Relaxed structures from a DFT study of an O vacancy near the interface of amorphous HfO2 on amorphous In2O3

They can include metastable forms and reference structures, such as a clean host or a free molecule. Learned potentials proposed many of the starting structures, and made any amorphous part.

A reaction's end (HHf40In52O157, charge +1), relaxed in r2SCAN:
250
Lattice="11 0 0 0 11 0 0 0 26.2338" pbc="T T T"
O 10.906 9.503 0.037
Hf 7.739 8.124 0.21
O 5.874 9.433 0.238
Hf 5.626 5.453 0.34
O 9.555 7.122 0.257
O 0.089 4.551 0.366
In 1.833 5.734 0.55
In 9.869 0.246 0.619
O 1.141 0.831 0.605
O 3.917 6.403 0.564
O 7.772 0.865 0.741
O 2.822 3.524 1.055
O 2.904 9.729 1.131
In 5.838 0.251 1.383
In 4.356 8.256 1.444
In 0.783 2.909 1.453
O 6.506 7.172 1.648
O 8.671 9.314 1.676
H 3.741 1.19 1.769
O 9.915 1.984 1.888
In 10.721 8.304 1.914
In 7.904 2.879 2.035
O 5.618 4.578 2.124
O 1.53 7.248 2.086
In 2.103 0.107 2.495
O 6.014 1.974 2.536
In 4.186 3.074 2.72
O 1.032 4.724 2.881
O 8.28 4.74 2.993
O 0.208 10.155 3.083
O 5.663 10.141 3.211
O 1.387 1.925 3.306
O 4.264 7.48 3.42
In 7.534 9.143 3.369
In 6.527 5.923 3.468
In 10.17 5.318 3.642
In 2.361 6.418 3.803
O 10.026 7.439 3.756
In 10.245 1.394 3.909
O 8.181 2.001 4.034
O 3.492 4.497 4.195
O 7.171 7.553 4.538
O 2.684 10.528 4.516
In 6.321 0.916 4.565
O 4.353 1.98 4.629
O 10.403 3.374 4.722
In 1.554 3.583 4.682
In 4.233 9.009 4.884
O 7.926 10.448 4.925
In 0.794 9.57 5.073
O 2.238 8.014 5.297
O 6.428 4.974 5.417
In 8.297 3.545 5.526
O 1.228 5.56 5.556
O 10.695 0.449 5.686
O 9.24 5.449 5.688
In 8.974 7.476 5.695
In 4.801 3.694 5.824
In 3.203 0.845 6.145
O 5.097 10.657 6.144
O 6.689 2.343 6.216
O 1.828 2.525 6.444
O 10.366 8.87 6.487
O 4.618 7.888 6.666
In 8.982 10.518 6.68
In 2.619 6.703 7.009
In 10.745 4.916 7.074
O 4.181 5.173 7.235
In 6.024 6.31 7.162
O 7.585 7.87 7.208
O 9.615 3.065 7.402
In 0.321 1.554 7.535
O 4.212 2.314 7.456
O 1.875 10.86 7.591
In 6.001 1.339 7.885
In 5.723 9.296 7.91
O 1.585 5.013 8.131
O 7.394 10.735 8.08
O 10.093 6.482 8.31
O 10.117 0.076 8.402
In 2.966 3.58 8.549
O 7.285 5.117 8.587
O 1.706 7.68 8.592
In 0.358 9.234 8.6
O 4.695 10.924 8.999
In 8.267 7.14 9.111
O 5.941 7.597 9.13
In 8.679 3.447 9.329
O 1.507 2.133 9.355
In 2.651 0.306 9.596
O 6.621 2.355 9.608
In 0.722 6.047 9.732
O 9.549 8.842 9.709
O 10.467 4.314 9.88
In 8.614 10.781 10.006
O 4.041 4.165 10.187
In 6.032 4.468 10.181
O 1.335 9.959 10.447
O 9.324 1.781 10.628
O 6.672 9.975 10.829
In 5.576 0.777 10.868
In 0.345 2.878 11.074
O 7.915 7.278 11.202
In 5.68 7.974 11.186
O 3.598 1.09 11.328
O 7.844 4.249 11.277
O 3.564 7.416 11.268
O 1.65 4.735 11.505
O 0.449 7.147 11.457
O 5.731 5.865 11.75
In 9.677 8.259 11.83
In 1.989 8.591 11.88
In 3.644 5.404 11.96
O 9.024 10.28 12.074
In 8.271 2.575 12.417
O 6.72 1.179 12.505
O 0.966 1.607 12.736
O 10.222 3.684 12.84
In 7.677 5.825 12.758
In 3.051 2.209 13.013
In 0.226 5.51 12.963
O 4.424 3.701 13.122
O 5.824 8.678 13.197
In 7.191 10.252 13.239
In 10.492 0.008 13.32
O 0.2 9.056 13.296
O 9.497 6.786 13.421
O 3.114 9.085 13.563
O 9.267 1.584 14.011
O 7.198 3.53 14.142
O 1.565 3.989 14.228
O 3.979 6.097 14.17
O 3.652 1.025 14.601
Hf 0.118 2.679 14.6
O 6.713 6.054 14.585
O 0.787 6.484 14.739
Hf 4.521 8.111 14.725
O 8.733 9.306 14.692
Hf 5.382 4.355 14.799
In 2.241 10.451 14.833
O 6.89 0.383 15.148
O 0.498 0.571 15.132
Hf 10.441 8.053 15.13
Hf 2.422 5.54 15.526
Hf 7.93 2.248 15.598
O 9.679 3.68 15.63
O 1.191 8.861 15.733
O 3.578 3.884 15.929
O 6.166 8.458 15.857
O 3.857 9.782 16.093
Hf 4.926 0.649 16.192
O 5.895 2.643 16.241
O 9.242 6.576 16.277
O 3.338 7.212 16.339
Hf 7.151 6.871 16.441
Hf 8.08 10.112 16.486
O 9.124 0.878 16.59
O 0.878 2.474 16.603
O 5.693 5.396 16.706
O 10.058 9.452 16.916
Hf 9.403 4.773 17.279
Hf 0.073 0.781 17.394
O 1.725 5.091 17.374
Hf 2.275 8.556 17.388
O 8.037 3.274 17.454
O 6.248 10.75 17.483
O 3.659 1.208 17.622
Hf 2.561 3.154 17.638
O 7.85 8.408 17.765
O 1.529 10.451 17.872
Hf 6.237 4.022 17.991
O 0.659 7.524 18.144
O 7.653 5.65 18.239
O 4.393 3.483 18.548
O 10.601 4.483 18.799
Hf 9.914 8.653 18.804
O 8.474 10.414 18.84
O 10.076 1.578 19.045
O 1.49 1.702 18.954
Hf 6.572 9.706 19.126
O 3.169 9.067 19.211
Hf 2.916 0.186 19.352
Hf 1.206 5.856 19.368
O 5.843 7.866 19.375
O 2.121 3.919 19.639
O 3.157 6.276 19.582
O 9.077 7.207 19.903
O 4.958 10.764 19.889
Hf 0.233 2.954 20.126
O 6.14 4.493 20.075
Hf 7.159 6.422 20.198
O 10.507 9.916 20.252
Hf 8.939 0.624 20.438
Hf 4.082 3.717 20.51
Hf 4.036 7.687 20.504
O 7.204 1.82 20.597
O 0.53 7.43 20.67
O 3.672 1.739 20.773
O 7.162 10.272 21.086
O 0.287 4.933 21.2
O 1.94 10.777 21.213
O 9.579 2.513 21.346
O 8.431 5.159 21.297
Hf 5.595 0.819 21.497
O 5.497 6.664 21.508
Hf 0.858 9.118 21.721
Hf 7.454 3.51 21.828
Hf 9.91 6.549 21.835
O 1.089 2.488 21.998
O 3.191 4.758 21.991
O 7.817 7.622 21.993
O 2.808 8.089 22.047
O 5.369 2.891 22.138
O 9.326 0.142 22.387
O 10.03 8.545 22.645
O 4.285 10.965 22.745
Hf 2.462 1.073 22.809
Hf 8.057 9.574 22.891
Hf 1.321 4.463 23.025
O 6.479 4.797 23.207
O 0.67 6.481 23.235
Hf 10.239 1.813 23.282
Hf 6.508 6.816 23.366
O 8.198 2.768 23.511
O 6.806 0.327 23.62
Hf 4.461 4.427 23.595
O 6.172 8.843 23.638
O 0.82 0.627 23.835
O 3.009 2.837 23.796
O 1.18 9.066 23.816
O 9.23 6.298 23.896
O 10.742 3.685 23.997
O 4.575 6.455 23.962
Hf 2.647 7.322 23.99
O 2.508 5.237 24.538
Hf 5.049 10.305 24.539
Hf 10.5 7.885 24.673
O 8.609 9.015 24.812
O 3.152 0.433 24.879
O 3.551 8.917 24.918
O 9.387 1.171 25.04
Hf 7.452 1.772 25.104
In 9.431 4.784 25.356
O 6.907 6.551 25.418
O 5.007 3.883 25.487
O 1.325 7.435 25.617
Hf 1.821 10.066 25.575
O 5.453 1.13 25.693
In 3.57 2.263 25.801
O 7.845 3.633 26.197

A reaction's end (HHf40In52O157, charge +1), relaxed in r2SCAN:
250
Lattice="11 0 0 0 11 0 0 0 26.2338" pbc="T T T"
Hf 7.604 7.96 0.243
O 9.515 7.05 0.268
Hf 5.427 5.463 0.417
In 1.639 5.45 0.474
In 9.319 10.929 0.533
O 1.662 0.831 0.552
O 10.813 4.293 0.677
O 3.663 6.295 0.685
O 7.493 1.041 0.844
O 2.59 3.563 0.955
H 5.476 2.508 1.208
In 0.731 2.533 1.309
In 3.672 8.286 1.255
O 1.677 9.095 1.31
In 5.829 10.923 1.413
O 4.818 1.871 1.53
O 6.43 6.989 1.633
O 3.89 10.322 1.563
O 8.605 9.236 1.69
O 9.955 1.519 1.797
In 10.765 8.269 1.841
In 8.272 2.976 1.852
O 5.518 4.426 2.161
O 0.811 6.389 2.427
In 2.124 10.873 2.568
O 8.376 4.886 2.737
In 3.794 3.192 2.773
O 1.88 2.027 3.119
O 3.752 7.718 3.299
In 6.601 5.79 3.408
O 0.21 10.226 3.366
O 6.057 10.166 3.414
In 10.137 5.507 3.614
O 7.845 2.127 3.702
In 7.835 8.883 3.661
In 9.876 0.949 3.863
O 9.614 7.652 3.875
O 10.258 3.171 4.122
In 2.216 6.53 4.053
O 3.15 4.556 4.227
O 4.634 2.114 4.547
O 6.471 7.535 4.58
O 2.902 10.495 4.616
In 6.464 0.868 4.668
In 1.269 3.308 4.7
In 4.622 9.016 4.693
O 8.402 10.576 4.768
O 0.734 5.329 5.109
O 6.507 4.733 5.32
In 8.399 3.478 5.434
In 0.997 9.836 5.401
O 9.163 5.443 5.644
O 1.894 7.893 5.616
O 10.819 0.755 5.737
In 4.613 3.918 5.7
In 9.464 7.487 6.116
In 3.427 0.915 6.162
O 5.329 10.853 6.232
O 7.551 1.779 6.348
O 2.019 2.631 6.479
In 6.221 6.484 6.749
O 4.658 8.174 6.663
O 10.446 9.215 6.69
In 9.001 10.893 6.774
In 10.803 4.969 7.098
O 4.346 5.48 7.087
O 7.681 7.968 7.093
O 4.453 2.549 7.345
O 9.799 3.145 7.34
In 2.898 7.081 7.297
In 0.454 1.661 7.607
O 1.981 10.953 7.557
In 6.155 1.457 7.871
O 1.739 5.248 7.959
In 5.76 9.44 8.006
O 10.13 6.686 8.091
O 7.462 10.749 8.241
O 10.191 0.261 8.527
In 3.04 3.698 8.471
O 7.417 5.246 8.515
In 0.348 9.375 8.718
O 1.775 7.86 8.834
O 4.728 0.125 8.994
In 8.227 7.258 9.103
O 6.017 7.724 9.14
In 8.736 3.555 9.287
O 1.626 2.275 9.357
O 6.684 2.508 9.591
In 2.7 0.408 9.654
O 10.583 4.435 9.712
In 0.863 6.123 9.729
O 9.542 8.91 9.74
O 4.099 4.351 10.08
In 6.102 4.66 10.069
In 8.642 10.888 10.069
O 1.339 10.12 10.533
O 9.384 1.932 10.636
In 5.605 0.951 10.881
O 6.616 10.081 10.924
In 0.372 2.984 11.055
O 7.901 4.378 11.247
O 7.918 7.37 11.215
In 5.675 8.068 11.205
O 3.571 7.463 11.252
O 3.628 1.211 11.372
O 0.442 7.2 11.448
O 1.681 4.816 11.469
O 5.754 5.944 11.723
In 9.678 8.316 11.856
In 1.998 8.641 11.869
In 3.695 5.445 11.954
O 9.033 10.348 12.086
In 8.308 2.702 12.414
O 6.79 1.286 12.495
O 0.962 1.669 12.717
O 10.258 3.763 12.817
In 7.671 5.914 12.755
In 0.252 5.58 12.96
In 3.033 2.275 13.083
O 4.455 3.737 13.103
O 5.832 8.697 13.239
In 7.169 10.315 13.209
In 10.542 0.072 13.273
O 0.202 9.097 13.303
O 9.509 6.825 13.433
O 3.116 9.085 13.568
O 9.296 1.64 13.994
O 7.213 3.552 14.168
O 1.609 3.978 14.2
O 3.973 6.106 14.176
O 3.647 1.027 14.614
Hf 0.125 2.705 14.603
O 6.695 6.065 14.583
Hf 4.524 8.116 14.74
O 8.71 9.286 14.681
Hf 5.394 4.352 14.802
O 0.783 6.465 14.773
In 2.24 10.441 14.843
O 6.891 0.383 15.13
O 0.511 0.587 15.118
Hf 10.421 8.062 15.134
Hf 2.434 5.531 15.541
Hf 7.937 2.233 15.587
O 9.689 3.69 15.639
O 1.188 8.849 15.736
O 3.579 3.864 15.933
O 6.156 8.44 15.894
O 3.858 9.772 16.096
Hf 4.916 0.639 16.202
O 5.894 2.625 16.243
O 9.226 6.558 16.295
O 3.336 7.199 16.362
Hf 7.138 6.844 16.453
Hf 8.068 10.089 16.466
O 9.132 0.85 16.565
O 0.876 2.472 16.603
O 5.687 5.365 16.71
O 10.036 9.394 16.893
Hf 9.389 4.755 17.298
Hf 0.073 0.77 17.383
O 1.745 5.069 17.396
Hf 2.242 8.523 17.404
O 8.035 3.244 17.452
O 6.252 10.737 17.465
O 3.645 1.177 17.635
Hf 2.561 3.124 17.65
O 7.828 8.369 17.774
O 1.512 10.424 17.87
Hf 6.225 3.978 17.991
O 0.639 7.481 18.157
O 7.627 5.61 18.255
O 4.382 3.446 18.57
O 10.599 4.425 18.802
Hf 9.867 8.597 18.784
O 8.468 10.373 18.804
O 1.474 1.663 18.949
O 10.064 1.52 19.047
Hf 6.552 9.652 19.094
O 3.118 9.013 19.247
Hf 2.897 0.138 19.369
Hf 1.203 5.797 19.377
O 5.818 7.817 19.411
O 3.141 6.224 19.648
O 2.109 3.864 19.663
O 9.057 7.148 19.908
O 4.942 10.709 19.862
Hf 0.215 2.886 20.14
O 6.132 4.411 20.095
Hf 7.124 6.362 20.22
O 10.475 9.823 20.253
Hf 8.931 0.538 20.431
Hf 4.064 3.638 20.542
O 7.193 1.733 20.579
Hf 4.011 7.649 20.558
O 0.528 7.336 20.691
O 3.62 1.668 20.79
O 7.17 10.17 21.026
O 0.249 4.835 21.215
O 1.876 10.695 21.222
O 8.418 5.067 21.272
O 9.567 2.416 21.365
Hf 5.594 0.712 21.512
O 5.44 6.561 21.522
Hf 0.823 9.02 21.731
Hf 7.409 3.434 21.782
Hf 9.88 6.46 21.824
O 1.043 2.395 22.036
O 7.781 7.49 22.004
O 3.155 4.622 22.053
O 2.794 8 22.136
O 5.349 2.768 22.155
O 9.3 0.04 22.389
O 9.995 8.457 22.634
O 4.236 10.813 22.657
Hf 2.44 0.959 22.821
Hf 7.985 9.471 22.858
Hf 1.27 4.351 23.024
O 6.407 4.703 23.186
O 0.643 6.379 23.222
Hf 10.162 1.707 23.307
Hf 6.428 6.723 23.38
O 6.757 0.211 23.475
O 8.148 2.699 23.477
O 6.031 8.739 23.472
Hf 4.42 4.285 23.669
O 0.757 0.543 23.902
O 3.003 2.69 23.863
O 9.192 6.191 23.886
O 1.151 8.931 23.857
O 4.489 6.338 24.043
O 10.736 3.562 24.104
Hf 2.55 7.197 24.064
Hf 4.997 10.185 24.493
O 2.414 5.111 24.57
O 3.111 0.205 24.738
Hf 10.391 7.808 24.669
O 8.452 8.806 24.752
O 9.168 1.014 25.02
Hf 7.284 1.747 25.013
O 3.416 8.752 25.249
O 5.4 0.999 25.432
In 9.405 4.736 25.364
O 6.789 6.414 25.42
O 4.968 3.801 25.57
Hf 1.642 10.046 25.558
O 1.131 7.188 25.674
In 3.506 2.024 25.872
O 10.669 9.55 26.035
O 7.854 3.544 26.112
O 6.11 9.387 26.213

A reaction's end (HHf40In52O157, charge +1), relaxed in HSE06:
250
Lattice="11 0 0 0 11 0 0 0 26.2338" pbc="T T T"
O 10.88 9.502 0.048
Hf 7.728 8.105 0.237
O 0.111 4.503 0.344
O 9.534 7.133 0.286
O 5.82 9.44 0.266
Hf 5.556 5.505 0.351
In 9.869 0.253 0.618
O 1.107 0.829 0.615
In 1.771 5.75 0.58
O 3.84 6.423 0.588
O 7.773 0.838 0.74
O 2.852 3.44 1.083
O 2.823 9.712 1.126
In 5.824 0.274 1.39
In 4.298 8.285 1.432
In 0.794 2.884 1.46
O 6.459 7.155 1.636
O 8.636 9.289 1.713
H 3.773 1.095 1.814
O 9.915 1.964 1.909
In 10.688 8.315 1.936
In 7.927 2.868 2.026
O 5.605 4.614 2.126
O 1.464 7.223 2.11
In 2.086 0.102 2.501
O 6.031 2.008 2.522
In 4.212 3.102 2.728
O 1.023 4.701 2.868
O 8.325 4.745 2.921
O 0.212 10.132 3.1
O 5.675 10.209 3.233
O 1.367 1.915 3.316
In 6.618 5.899 3.441
O 4.177 7.593 3.407
In 7.501 9.192 3.4
In 10.182 5.307 3.643
In 2.347 6.45 3.814
O 10.043 7.41 3.771
In 10.243 1.427 3.933
O 8.183 2.043 4.052
O 3.479 4.521 4.19
O 7.2 7.548 4.495
O 2.656 10.553 4.541
In 6.319 0.955 4.569
O 4.365 2.024 4.629
O 10.414 3.39 4.746
In 1.563 3.59 4.668
In 4.189 9.047 4.909
O 7.907 10.483 4.946
In 0.778 9.584 5.083
O 2.213 8.027 5.327
O 6.431 4.989 5.405
O 1.234 5.561 5.549
In 8.304 3.543 5.569
O 10.674 0.459 5.692
O 9.233 5.443 5.679
In 8.978 7.469 5.677
In 4.797 3.737 5.818
In 3.2 0.88 6.144
O 5.069 10.694 6.146
O 6.686 2.361 6.226
O 1.81 2.525 6.426
O 10.344 8.882 6.476
O 4.625 7.932 6.668
In 8.976 10.522 6.686
In 2.605 6.717 7.013
In 10.751 4.925 7.05
O 4.177 5.222 7.211
In 6.017 6.341 7.154
O 7.593 7.845 7.186
O 4.207 2.363 7.444
O 9.625 3.09 7.424
In 0.324 1.557 7.537
O 1.877 10.894 7.605
In 5.988 1.366 7.882
In 5.71 9.332 7.913
O 1.574 5.016 8.131
O 7.384 10.753 8.066
O 10.072 6.446 8.313
O 10.115 0.083 8.399
In 2.958 3.598 8.556
O 7.269 5.13 8.598
O 1.664 7.678 8.574
In 0.365 9.262 8.612
O 4.692 10.957 8.986
In 8.264 7.153 9.093
O 5.949 7.641 9.116
In 8.687 3.469 9.348
O 1.509 2.151 9.359
In 2.656 0.332 9.597
O 6.608 2.365 9.604
In 0.692 6.05 9.722
O 9.556 8.85 9.699
O 10.46 4.322 9.924
In 8.611 10.783 10.006
O 4.045 4.202 10.164
In 6.034 4.471 10.178
O 1.374 9.958 10.432
O 9.308 1.787 10.625
O 6.676 9.986 10.794
In 5.593 0.779 10.857
In 0.351 2.893 11.089
O 7.924 7.285 11.179
In 5.68 7.98 11.172
O 3.623 1.103 11.312
O 7.828 4.242 11.293
O 3.572 7.423 11.276
O 0.45 7.156 11.443
O 1.65 4.751 11.513
O 5.733 5.877 11.729
In 9.681 8.261 11.817
In 3.645 5.41 11.947
In 1.99 8.587 11.868
O 9.024 10.273 12.071
In 8.267 2.57 12.422
O 6.738 1.157 12.488
O 0.98 1.617 12.728
In 7.674 5.846 12.73
O 10.225 3.686 12.845
In 3.071 2.182 13.005
In 0.225 5.512 12.959
O 4.396 3.706 13.112
O 5.811 8.698 13.172
In 7.194 10.246 13.24
In 10.485 0.006 13.322
O 0.187 9.064 13.287
O 9.497 6.784 13.393
O 3.093 9.1 13.547
O 9.271 1.579 14.004
O 7.174 3.477 14.144
O 1.542 4.006 14.243
O 3.979 6.098 14.164
O 3.648 1.016 14.599
Hf 0.116 2.68 14.593
O 6.734 6.009 14.563
O 0.783 6.492 14.725
Hf 4.497 8.114 14.707
O 8.723 9.296 14.687
Hf 5.381 4.342 14.787
In 2.236 10.447 14.834
O 6.89 0.37 15.148
O 0.505 0.571 15.116
Hf 10.435 8.049 15.119
Hf 2.417 5.535 15.516
Hf 7.928 2.232 15.601
O 9.665 3.655 15.638
O 1.178 8.87 15.731
O 6.147 8.421 15.825
O 3.579 3.886 15.924
O 3.849 9.778 16.079
Hf 4.923 0.639 16.193
O 5.892 2.625 16.251
O 9.23 6.553 16.268
O 3.317 7.222 16.316
Hf 7.145 6.853 16.422
Hf 8.079 10.097 16.483
O 9.129 0.857 16.586
O 0.88 2.468 16.597
O 5.698 5.376 16.681
O 10.037 9.408 16.913
Hf 9.387 4.758 17.278
Hf 0.076 0.785 17.39
O 1.73 5.085 17.368
Hf 2.258 8.553 17.384
O 8.024 3.262 17.455
O 6.244 10.728 17.474
O 3.654 1.193 17.62
Hf 2.561 3.152 17.63
O 7.819 8.394 17.752
O 1.514 10.444 17.879
Hf 6.227 4.012 17.982
O 0.651 7.516 18.144
O 7.635 5.638 18.233
O 4.388 3.467 18.55
O 10.598 4.471 18.786
Hf 9.899 8.636 18.809
O 8.468 10.389 18.837
O 1.493 1.7 18.944
O 10.082 1.557 19.045
Hf 6.564 9.69 19.12
O 3.17 9.067 19.196
Hf 2.913 0.179 19.354
Hf 1.197 5.846 19.361
O 5.833 7.859 19.393
O 2.12 3.915 19.631
O 3.133 6.294 19.576
O 9.04 7.207 19.911
O 4.959 10.749 19.898
Hf 0.233 2.943 20.12
O 6.129 4.478 20.072
Hf 7.139 6.407 20.209
O 10.491 9.9 20.256
Hf 8.942 0.599 20.438
Hf 4.079 3.69 20.511
Hf 4.018 7.691 20.506
O 7.206 1.801 20.616
O 0.49 7.421 20.661
O 3.667 1.716 20.78
O 7.165 10.252 21.081
O 0.279 4.917 21.188
O 1.929 10.758 21.215
O 9.593 2.474 21.341
O 8.42 5.141 21.294
Hf 5.604 0.794 21.508
O 5.472 6.661 21.512
Hf 0.836 9.102 21.728
Hf 7.435 3.499 21.834
Hf 9.895 6.535 21.84
O 1.094 2.476 21.991
O 3.19 4.736 21.981
O 7.802 7.589 22.022
O 2.778 8.082 22.044
O 5.365 2.874 22.133
O 9.32 0.115 22.388
O 10.008 8.52 22.655
Hf 2.468 1.067 22.798
O 4.276 10.963 22.755
Hf 8.04 9.556 22.897
Hf 1.317 4.454 23.007
O 6.456 4.797 23.196
O 0.673 6.47 23.204
Hf 10.24 1.785 23.272
Hf 6.464 6.816 23.377
O 8.197 2.746 23.503
O 6.792 0.308 23.611
Hf 4.442 4.424 23.598
O 6.145 8.841 23.633
O 0.831 0.609 23.828
O 3.021 2.825 23.794
O 1.144 9.044 23.827
O 9.261 6.261 23.927
O 10.748 3.654 23.979
O 4.545 6.452 23.978
Hf 2.606 7.313 23.993
O 2.495 5.224 24.515
Hf 5.027 10.295 24.549
Hf 10.469 7.871 24.687
O 8.573 8.981 24.816
O 3.151 0.439 24.898
O 3.509 8.924 24.914
O 9.391 1.137 25.027
Hf 7.464 1.747 25.102
In 9.454 4.721 25.335
O 6.87 6.552 25.422
O 5.001 3.907 25.494
O 1.281 7.396 25.611
Hf 1.788 10.088 25.564
O 5.462 1.131 25.688
In 3.599 2.268 25.786
O 7.907 3.568 26.184

A reaction's end (HHf40In52O157, charge +1), relaxed in HSE06:
250
Lattice="11 0 0 0 11 0 0 0 26.2338" pbc="T T T"
O 10.888 9.477 0.025
O 5.81 9.273 0.169
O 9.504 7.183 0.322
Hf 7.617 8.056 0.265
O 7.598 0.496 0.537
O 1.078 0.782 0.536
O 2.223 3.662 0.527
Hf 5.534 5.502 0.456
In 9.596 0.013 0.626
O 10.644 4.52 0.579
In 1.517 5.726 0.729
O 3.758 6.308 0.674
In 0.384 2.686 1.113
In 3.744 8.286 1.327
In 5.672 0.018 1.419
H 2.671 3.561 1.385
O 3.532 10.354 1.435
O 6.562 6.996 1.658
O 8.628 9.261 1.744
O 9.665 1.744 1.888
In 10.689 8.346 1.927
O 1.699 7.649 1.996
In 7.812 2.953 2.073
O 5.769 4.436 2.152
In 2.013 0.222 2.517
O 6.162 1.721 2.535
In 4.348 2.871 2.686
O 1.166 5.112 2.793
O 8.36 4.796 2.899
O 1.225 2.082 3.05
O 0.231 10.179 3.066
O 4.199 7.623 3.335
O 5.721 10.155 3.417
In 6.648 5.895 3.471
In 7.555 9.206 3.476
In 10.199 5.35 3.566
In 2.401 6.573 3.795
O 10.204 7.45 3.785
In 10.2 1.534 3.941
O 8.194 2.228 4.139
O 3.574 4.493 4.137
In 1.668 3.651 4.514
O 7.342 7.526 4.51
O 2.655 10.666 4.53
In 6.401 0.971 4.628
O 10.556 3.512 4.632
O 4.478 2.009 4.666
In 4.246 9.127 4.818
O 8.037 10.582 4.923
In 0.8 9.649 5.054
O 2.252 8.127 5.299
O 6.459 5.022 5.437
O 1.377 5.603 5.538
O 9.302 5.469 5.635
O 10.704 0.533 5.662
In 8.279 3.646 5.668
In 9.083 7.485 5.734
In 4.792 3.777 5.81
In 3.24 0.918 6.165
O 5.101 10.732 6.211
O 6.716 2.397 6.301
O 1.83 2.548 6.292
O 10.392 8.956 6.476
O 4.659 7.972 6.596
In 9.018 10.584 6.71
In 10.864 4.939 6.948
In 2.667 6.782 6.98
O 4.217 5.268 7.228
In 6.04 6.399 7.16
O 7.636 7.882 7.184
O 9.686 3.157 7.4
In 0.383 1.615 7.497
O 4.203 2.411 7.463
O 1.903 10.951 7.628
In 5.987 1.407 7.928
In 5.702 9.384 7.898
O 1.607 5.048 8.129
O 7.411 10.787 8.086
O 10.093 6.453 8.213
O 10.155 0.158 8.397
O 1.684 7.724 8.532
In 3.006 3.67 8.586
O 7.315 5.161 8.603
In 0.423 9.343 8.597
O 4.702 0.004 9.029
In 8.313 7.186 9.069
O 5.945 7.689 9.086
O 1.526 2.218 9.34
In 8.735 3.531 9.346
In 2.671 0.406 9.631
O 6.622 2.402 9.642
In 0.683 6.112 9.658
O 9.602 8.887 9.668
O 10.469 4.404 9.989
In 8.626 10.823 9.997
O 4.088 4.25 10.185
In 6.074 4.503 10.188
O 1.405 9.997 10.435
O 9.331 1.839 10.612
O 6.674 10.021 10.827
In 5.587 0.829 10.903
In 0.373 2.922 11.091
O 7.954 7.321 11.145
In 5.686 8.021 11.15
O 3.617 1.185 11.349
O 7.855 4.282 11.317
O 3.586 7.445 11.256
O 0.474 7.167 11.411
O 1.69 4.741 11.548
O 5.758 5.928 11.719
In 9.71 8.287 11.79
In 2.009 8.605 11.854
In 3.674 5.439 11.959
O 9.046 10.292 12.046
In 8.292 2.601 12.43
O 6.776 1.177 12.504
O 0.959 1.609 12.72
In 7.678 5.902 12.722
O 10.244 3.697 12.87
In 0.234 5.524 12.921
In 3.032 2.258 13.064
O 4.441 3.72 13.112
O 5.824 8.691 13.173
In 7.207 10.248 13.22
In 10.5 0.01 13.31
O 0.202 9.063 13.273
O 9.512 6.807 13.372
O 3.104 9.097 13.542
O 9.276 1.573 14.006
O 7.188 3.459 14.17
O 1.606 3.926 14.235
O 3.975 6.101 14.157
O 3.635 1.019 14.607
Hf 0.116 2.668 14.599
O 6.738 5.997 14.563
O 0.776 6.44 14.72
Hf 4.504 8.112 14.703
O 8.727 9.289 14.666
Hf 5.405 4.322 14.792
In 2.236 10.436 14.829
O 6.884 0.346 15.148
O 0.504 0.558 15.121
Hf 10.427 8.03 15.106
Hf 2.428 5.513 15.51
Hf 7.927 2.197 15.606
O 9.669 3.629 15.653
O 1.174 8.846 15.719
O 6.16 8.41 15.823
O 3.592 3.872 15.938
O 3.847 9.76 16.071
Hf 4.911 0.623 16.194
O 5.888 2.598 16.258
O 9.212 6.529 16.262
O 3.315 7.204 16.316
Hf 7.135 6.828 16.432
Hf 8.061 10.061 16.474
O 9.126 0.816 16.588
O 0.877 2.45 16.608
O 5.694 5.352 16.687
O 10.01 9.343 16.899
Hf 9.369 4.734 17.28
Hf 0.071 0.769 17.391
O 1.731 5.064 17.363
Hf 2.239 8.523 17.382
O 8.015 3.232 17.462
O 6.23 10.703 17.471
O 3.636 1.158 17.626
Hf 2.559 3.129 17.634
O 7.797 8.363 17.766
O 1.489 10.412 17.883
Hf 6.215 3.977 17.985
O 0.631 7.483 18.129
O 7.616 5.608 18.245
O 4.385 3.411 18.568
O 10.589 4.434 18.773
Hf 9.868 8.598 18.802
O 8.453 10.361 18.833
O 1.48 1.669 18.953
O 10.066 1.526 19.052
Hf 6.543 9.665 19.118
O 3.148 9.045 19.202
Hf 1.184 5.814 19.344
Hf 2.893 0.143 19.362
O 5.801 7.84 19.418
O 2.11 3.886 19.626
O 3.102 6.296 19.58
O 9.002 7.177 19.917
O 4.949 10.734 19.91
Hf 0.217 2.912 20.116
O 6.111 4.436 20.083
Hf 7.095 6.373 20.22
O 10.456 9.867 20.258
Hf 8.932 0.558 20.444
Hf 4.085 3.637 20.531
Hf 3.98 7.676 20.537
O 7.201 1.758 20.641
O 0.455 7.394 20.636
O 3.61 1.671 20.839
O 7.165 10.209 21.076
O 0.242 4.88 21.168
O 1.889 10.717 21.22
O 8.383 5.1 21.299
O 9.576 2.443 21.355
O 5.42 6.611 21.514
Hf 5.62 0.726 21.555
Hf 0.785 9.059 21.715
Hf 9.852 6.5 21.82
Hf 7.399 3.463 21.857
O 1.054 2.445 22.008
O 3.165 4.678 21.956
O 7.744 7.542 22.026
O 5.359 2.805 22.137
O 2.734 8.06 22.089
O 9.298 0.084 22.414
O 9.944 8.471 22.633
Hf 2.527 1.083 22.743
O 4.246 10.857 22.738
Hf 8.005 9.503 22.896
Hf 1.279 4.432 22.979
O 6.391 4.769 23.202
O 0.606 6.437 23.162
Hf 10.196 1.775 23.276
Hf 6.395 6.79 23.386
O 8.213 2.749 23.541
O 6.733 0.285 23.562
Hf 4.364 4.436 23.638
O 6.078 8.822 23.604
O 0.832 0.553 23.805
O 3.028 2.798 23.808
O 1.042 8.972 23.833
O 9.187 6.19 23.925
O 4.473 6.5 23.987
Hf 2.511 7.278 24.04
O 10.778 3.603 24.069
O 2.47 5.221 24.407
Hf 4.962 10.23 24.598
Hf 10.369 7.782 24.707
O 3.144 0.454 24.811
O 8.524 8.939 24.815
O 9.406 1.132 25.07
Hf 7.401 1.635 25.113
O 3.277 8.924 25.189
In 9.26 4.6 25.262
Hf 1.564 10.316 25.307
O 6.816 6.492 25.422
O 4.933 3.94 25.538
O 1.117 7.163 25.598
O 5.412 1.03 25.682
In 3.647 2.242 25.862
O 7.773 3.423 26.201
